Relaxed structures from a DFT study of CH2C(O)CHCHC(CC)CC adsorbed on Ru(10-11)

They can include metastable forms and reference structures, such as a clean host or a free molecule. Learned potentials proposed many of the starting structures, and made any amorphous part.

A slab (C9H4ORu96), relaxed in rev-vdW-DF2 with the first 48 atoms held:
110
Lattice="12.7002 0 0 -2.2867 12.4927 0 0 0 22.5" pbc="T T F"
Ru -0.196 1.928 6
Ru 6.154 1.928 6
Ru 1.54 4.01 6
Ru 7.89 4.01 6
Ru 3.275 6.092 6
Ru 9.625 6.092 6
Ru -1.339 8.174 6
Ru 5.011 8.174 6
Ru 0.396 10.256 6
Ru 6.746 10.256 6
Ru 2.132 12.338 6
Ru 8.482 12.338 6
Ru 2.401 1.528 6.343
Ru 8.751 1.528 6.343
Ru 4.136 3.61 6.343
Ru 10.486 3.61 6.343
Ru -0.478 5.692 6.343
Ru 5.872 5.692 6.343
Ru 1.257 7.774 6.343
Ru 7.607 7.774 6.343
Ru 2.993 9.856 6.343
Ru 9.343 9.856 6.343
Ru -1.622 11.938 6.343
Ru 4.728 11.938 6.343
Ru 4.419 1.61 8.058
Ru 10.769 1.61 8.058
Ru -0.196 3.692 8.058
Ru 6.154 3.692 8.058
Ru 1.54 5.774 8.058
Ru 7.89 5.774 8.058
Ru 3.275 7.856 8.058
Ru 9.625 7.856 8.058
Ru -1.339 9.939 8.058
Ru 5.011 9.939 8.058
Ru 0.396 12.021 8.058
Ru 6.746 12.021 8.058
Ru 0.665 1.21 8.401
Ru 7.015 1.21 8.401
Ru 2.401 3.292 8.401
Ru 8.751 3.292 8.401
Ru 4.136 5.374 8.401
Ru 10.486 5.374 8.401
Ru -0.478 7.456 8.401
Ru 5.872 7.456 8.401
Ru 1.257 9.539 8.401
Ru 7.607 9.539 8.401
Ru 2.993 11.621 8.401
Ru 9.343 11.621 8.401
Ru 2.689 1.295 10.104
Ru 10.747 3.391 10.117
Ru 9.616 9.623 10.123
Ru -1.362 11.689 10.136
Ru 9.024 1.307 10.152
Ru 4.435 3.383 10.17
Ru -0.218 5.464 10.152
Ru 6.155 5.457 10.156
Ru 7.879 7.545 10.157
Ru 1.53 7.555 10.16
Ru 3.265 9.632 10.171
Ru 4.999 11.719 10.152
Ru 5.28 0.914 10.469
Ru 11.613 0.905 10.464
Ru 0.65 2.98 10.467
Ru 7.027 2.987 10.478
Ru 2.397 5.062 10.49
Ru 8.75 5.063 10.491
Ru 4.127 7.154 10.482
Ru 10.471 7.151 10.478
Ru -0.477 9.233 10.49
Ru 5.848 9.23 10.493
Ru 1.227 11.287 10.469
Ru 7.591 11.315 10.487
Ru 0.991 0.935 12.086
Ru 7.328 0.98 12.146
Ru 2.697 3.044 12.149
Ru 9.082 3.032 12.143
Ru 4.458 5.16 12.143
Ru -0.196 7.205 12.137
Ru 6.189 7.193 12.143
Ru 7.896 9.283 12.14
Ru 3.31 11.394 12.138
Ru 10.796 5.095 12.152
Ru 1.584 9.274 12.178
Ru 9.601 11.361 12.196
Ru 7.022 4.746 12.432
Ru 0.66 4.769 12.407
Ru 2.401 6.773 12.426
Ru 8.757 6.838 12.43
Ru 10.44 8.902 12.409
Ru 5.877 10.992 12.422
Ru 9.85 0.529 12.502
Ru 3.596 0.567 12.454
Ru 5.299 2.707 12.549
Ru 4.179 8.902 12.462
Ru 11.709 2.695 12.568
Ru -0.503 10.926 12.593
C 11.689 0.607 13.375
C 3.762 2.265 13.812
C -0.008 1.419 13.915
C 2.53 1.727 13.947
O 2.221 11.802 13.956
C 1.355 0.925 14.232
C 2.074 9.438 14.286
C 1.436 10.753 14.261
H 3.147 9.493 14.567
C -0.898 11.961 14.566
C 0.076 10.916 14.709
H 1.549 8.664 14.857
H -1.86 11.66 14.991
H -0.314 10.029 15.218

A slab (C9H4ORu96), relaxed in rev-vdW-DF2 with the first 48 atoms held:
110
Lattice="12.7002 0 0 -2.2867 12.4927 0 0 0 22.5" pbc="T T F"
Ru -0.196 1.928 6
Ru 6.154 1.928 6
Ru 1.54 4.01 6
Ru 7.89 4.01 6
Ru 3.275 6.092 6
Ru 9.625 6.092 6
Ru -1.339 8.174 6
Ru 5.011 8.174 6
Ru 0.396 10.256 6
Ru 6.746 10.256 6
Ru 2.132 12.338 6
Ru 8.482 12.338 6
Ru 2.401 1.528 6.343
Ru 8.751 1.528 6.343
Ru 4.136 3.61 6.343
Ru 10.486 3.61 6.343
Ru -0.478 5.692 6.343
Ru 5.872 5.692 6.343
Ru 1.257 7.774 6.343
Ru 7.607 7.774 6.343
Ru 2.993 9.856 6.343
Ru 9.343 9.856 6.343
Ru -1.622 11.938 6.343
Ru 4.728 11.938 6.343
Ru 4.419 1.61 8.058
Ru 10.769 1.61 8.058
Ru -0.196 3.692 8.058
Ru 6.154 3.692 8.058
Ru 1.54 5.774 8.058
Ru 7.89 5.774 8.058
Ru 3.275 7.856 8.058
Ru 9.625 7.856 8.058
Ru -1.339 9.939 8.058
Ru 5.011 9.939 8.058
Ru 0.396 12.021 8.058
Ru 6.746 12.021 8.058
Ru 0.665 1.21 8.401
Ru 7.015 1.21 8.401
Ru 2.401 3.292 8.401
Ru 8.751 3.292 8.401
Ru 4.136 5.374 8.401
Ru 10.486 5.374 8.401
Ru -0.478 7.456 8.401
Ru 5.872 7.456 8.401
Ru 1.257 9.539 8.401
Ru 7.607 9.539 8.401
Ru 2.993 11.621 8.401
Ru 9.343 11.621 8.401
Ru 2.666 1.303 10.14
Ru 4.411 3.368 10.121
Ru 6.156 5.451 10.149
Ru 7.899 7.543 10.148
Ru 3.249 9.647 10.101
Ru 9.635 9.629 10.13
Ru -1.346 11.715 10.128
Ru 9.026 1.29 10.16
Ru 10.767 3.373 10.153
Ru -0.196 5.462 10.152
Ru 1.53 7.534 10.172
Ru 5.008 11.711 10.18
Ru 4.13 7.134 10.444
Ru 5.874 9.236 10.448
Ru 5.27 0.873 10.506
Ru 11.623 0.882 10.479
Ru 0.665 2.987 10.477
Ru 7.001 2.98 10.475
Ru 2.417 5.064 10.483
Ru 8.744 5.064 10.465
Ru 10.479 7.145 10.471
Ru -0.49 9.242 10.493
Ru 1.244 11.309 10.492
Ru 7.602 11.293 10.492
Ru 0.953 0.972 12.121
Ru 9.07 3.028 12.138
Ru 2.685 3.08 12.143
Ru 10.801 5.104 12.136
Ru -0.195 7.204 12.146
Ru 1.489 9.273 12.139
Ru 9.677 11.358 12.138
Ru 7.316 0.985 12.155
Ru 4.474 5.129 12.212
Ru 7.918 9.264 12.224
Ru 3.235 11.416 12.215
Ru 6.201 7.194 12.267
Ru 4.119 8.896 12.329
Ru 9.898 0.57 12.431
Ru 5.284 2.702 12.406
Ru 11.632 2.651 12.431
Ru 0.658 4.747 12.433
Ru 7.067 4.709 12.434
Ru 8.8 6.79 12.429
Ru 10.459 8.896 12.422
Ru 3.571 0.658 12.506
Ru 2.347 6.791 12.546
Ru 5.875 11.031 12.53
Ru -0.478 10.989 12.56
C 4.465 6.779 13.395
C 6.271 8.984 13.39
C 3.627 7.674 14.028
C 5.225 9.643 14.017
C 3.89 9.101 14.374
C 2.715 9.964 14.358
O 0.226 11.174 14.419
C 2.64 11.378 14.428
H 1.757 9.418 14.459
C 1.296 11.995 14.452
C 3.413 0.899 14.687
H 3.468 11.961 14.841
H 2.429 1.239 15.017
H 4.261 1.461 15.086

A slab (C9H4ORu96), relaxed in rev-vdW-DF2 with the first 48 atoms held:
110
Lattice="12.7002 0 0 -2.2867 12.4927 0 0 0 22.5" pbc="T T F"
Ru -0.196 1.928 6
Ru 6.154 1.928 6
Ru 1.54 4.01 6
Ru 7.89 4.01 6
Ru 3.275 6.092 6
Ru 9.625 6.092 6
Ru -1.339 8.174 6
Ru 5.011 8.174 6
Ru 0.396 10.256 6
Ru 6.746 10.256 6
Ru 2.132 12.338 6
Ru 8.482 12.338 6
Ru 2.401 1.528 6.343
Ru 8.751 1.528 6.343
Ru 4.136 3.61 6.343
Ru 10.486 3.61 6.343
Ru -0.478 5.692 6.343
Ru 5.872 5.692 6.343
Ru 1.257 7.774 6.343
Ru 7.607 7.774 6.343
Ru 2.993 9.856 6.343
Ru 9.343 9.856 6.343
Ru -1.622 11.938 6.343
Ru 4.728 11.938 6.343
Ru 4.419 1.61 8.058
Ru 10.769 1.61 8.058
Ru -0.196 3.692 8.058
Ru 6.154 3.692 8.058
Ru 1.54 5.774 8.058
Ru 7.89 5.774 8.058
Ru 3.275 7.856 8.058
Ru 9.625 7.856 8.058
Ru -1.339 9.939 8.058
Ru 5.011 9.939 8.058
Ru 0.396 12.021 8.058
Ru 6.746 12.021 8.058
Ru 0.665 1.21 8.401
Ru 7.015 1.21 8.401
Ru 2.401 3.292 8.401
Ru 8.751 3.292 8.401
Ru 4.136 5.374 8.401
Ru 10.486 5.374 8.401
Ru -0.478 7.456 8.401
Ru 5.872 7.456 8.401
Ru 1.257 9.539 8.401
Ru 7.607 9.539 8.401
Ru 2.993 11.621 8.401
Ru 9.343 11.621 8.401
Ru 9.024 1.298 10.149
Ru 6.142 5.457 10.105
Ru 1.524 7.564 10.149
Ru 7.89 7.567 10.128
Ru 3.259 9.646 10.113
Ru 9.63 9.62 10.13
Ru 4.995 11.717 10.146
Ru 2.686 1.293 10.153
Ru 4.409 3.362 10.175
Ru 10.771 3.379 10.152
Ru -0.218 5.461 10.166
Ru -1.349 11.707 10.158
Ru 5.273 0.889 10.481
Ru 11.624 0.908 10.487
Ru 0.657 2.982 10.478
Ru 6.992 2.972 10.468
Ru 2.397 5.063 10.492
Ru 8.772 5.079 10.46
Ru 10.463 7.143 10.494
Ru 4.123 7.153 10.467
Ru -0.508 9.232 10.491
Ru 5.851 9.237 10.469
Ru 1.25 11.304 10.486
Ru 7.603 11.302 10.485
Ru 0.975 0.95 12.14
Ru 7.319 0.963 12.148
Ru 2.678 3.006 12.147
Ru 9.061 3.03 12.12
Ru -0.152 7.225 12.12
Ru 6.173 7.187 12.097
Ru 1.585 9.29 12.147
Ru 9.674 11.344 12.138
Ru 3.308 11.361 12.139
Ru 4.42 5.143 12.159
Ru 10.82 5.133 12.189
Ru 7.904 9.33 12.183
Ru 3.537 0.569 12.431
Ru 9.903 0.588 12.421
Ru 11.646 2.622 12.431
Ru 0.709 4.734 12.439
Ru 7.044 4.701 12.393
Ru 2.378 6.832 12.407
Ru -0.471 11.001 12.434
Ru 8.747 6.768 12.543
Ru 5.914 11.061 12.492
Ru 5.265 2.66 12.555
Ru 4.101 8.838 12.557
Ru 10.517 8.902 12.553
C 6.144 9.265 13.363
C 5.467 4.276 13.802
C 5.751 5.592 13.941
C 5.518 8.139 13.912
C 11.139 5.515 14.313
C 6.266 6.917 14.258
O 10.488 7.861 14.336
C 10.118 6.572 14.385
C 7.71 7.162 14.515
H -0.566 5.872 14.618
C 8.739 6.188 14.645
H 10.866 4.592 14.842
H 7.946 8.193 14.791
H 8.538 5.136 14.867

A slab (C9H4ORu96), relaxed in rev-vdW-DF2 with the first 48 atoms held:
110
Lattice="12.7002 0 0 -2.2867 12.4927 0 0 0 22.5" pbc="T T F"
Ru -0.196 1.928 6
Ru 6.154 1.928 6
Ru 1.54 4.01 6
Ru 7.89 4.01 6
Ru 3.275 6.092 6
Ru 9.625 6.092 6
Ru -1.339 8.174 6
Ru 5.011 8.174 6
Ru 0.396 10.256 6
Ru 6.746 10.256 6
Ru 2.132 12.338 6
Ru 8.482 12.338 6
Ru 2.401 1.528 6.343
Ru 8.751 1.528 6.343
Ru 4.136 3.61 6.343
Ru 10.486 3.61 6.343
Ru -0.478 5.692 6.343
Ru 5.872 5.692 6.343
Ru 1.257 7.774 6.343
Ru 7.607 7.774 6.343
Ru 2.993 9.856 6.343
Ru 9.343 9.856 6.343
Ru -1.622 11.938 6.343
Ru 4.728 11.938 6.343
Ru 4.419 1.61 8.058
Ru 10.769 1.61 8.058
Ru -0.196 3.692 8.058
Ru 6.154 3.692 8.058
Ru 1.54 5.774 8.058
Ru 7.89 5.774 8.058
Ru 3.275 7.856 8.058
Ru 9.625 7.856 8.058
Ru -1.339 9.939 8.058
Ru 5.011 9.939 8.058
Ru 0.396 12.021 8.058
Ru 6.746 12.021 8.058
Ru 0.665 1.21 8.401
Ru 7.015 1.21 8.401
Ru 2.401 3.292 8.401
Ru 8.751 3.292 8.401
Ru 4.136 5.374 8.401
Ru 10.486 5.374 8.401
Ru -0.478 7.456 8.401
Ru 5.872 7.456 8.401
Ru 1.257 9.539 8.401
Ru 7.607 9.539 8.401
Ru 2.993 11.621 8.401
Ru 9.343 11.621 8.401
Ru 4.399 3.389 10.11
Ru 6.127 5.458 10.088
Ru 1.543 7.542 10.141
Ru 7.876 7.544 10.104
Ru 3.26 9.63 10.146
Ru 9.648 9.633 10.141
Ru 2.687 1.295 10.155
Ru 9.017 1.326 10.168
Ru 10.751 3.377 10.155
Ru -0.201 5.467 10.181
Ru -1.346 11.702 10.152
Ru 4.997 11.712 10.151
Ru 5.855 9.234 10.449
Ru 5.276 0.912 10.498
Ru 11.613 0.912 10.478
Ru 0.649 2.983 10.481
Ru 6.999 2.978 10.513
Ru 8.739 5.018 10.488
Ru 2.395 5.058 10.47
Ru 4.134 7.152 10.485
Ru 10.473 7.152 10.456
Ru -0.457 9.206 10.48
Ru 1.254 11.299 10.489
Ru 7.595 11.324 10.477
Ru 0.974 0.959 12.138
Ru 2.749 3.011 12.133
Ru 4.417 5.118 12.113
Ru 6.152 7.217 12.144
Ru 7.907 9.298 12.125
Ru 9.635 11.394 12.139
Ru 7.318 0.909 12.152
Ru 10.834 5.134 12.202
Ru -0.178 7.179 12.242
Ru 1.585 9.282 12.155
Ru 3.296 11.361 12.153
Ru 9.021 3.046 12.253
Ru 3.529 0.554 12.435
Ru 9.908 0.561 12.434
Ru 11.647 2.646 12.431
Ru 0.72 4.707 12.433
Ru 6.985 4.758 12.435
Ru 2.398 6.812 12.426
Ru 8.757 6.759 12.431
Ru -0.487 10.994 12.426
Ru 5.291 2.626 12.546
Ru 4.158 8.894 12.518
Ru 10.515 9 12.504
Ru 5.878 10.97 12.491
C 10.788 7.001 13.395
C 6.186 8.924 13.438
C 7.315 8.24 13.848
C 9.788 7.784 13.997
O 8.525 3.134 14.26
C 7.306 3.655 14.43
C 8.394 7.391 14.399
C 6.163 2.739 14.524
C 7.13 5.092 14.597
C 8.295 5.95 14.569
H 9.239 5.456 14.819
H 6.452 1.737 14.869
H 6.174 5.456 14.983
H 5.307 3.145 15.086
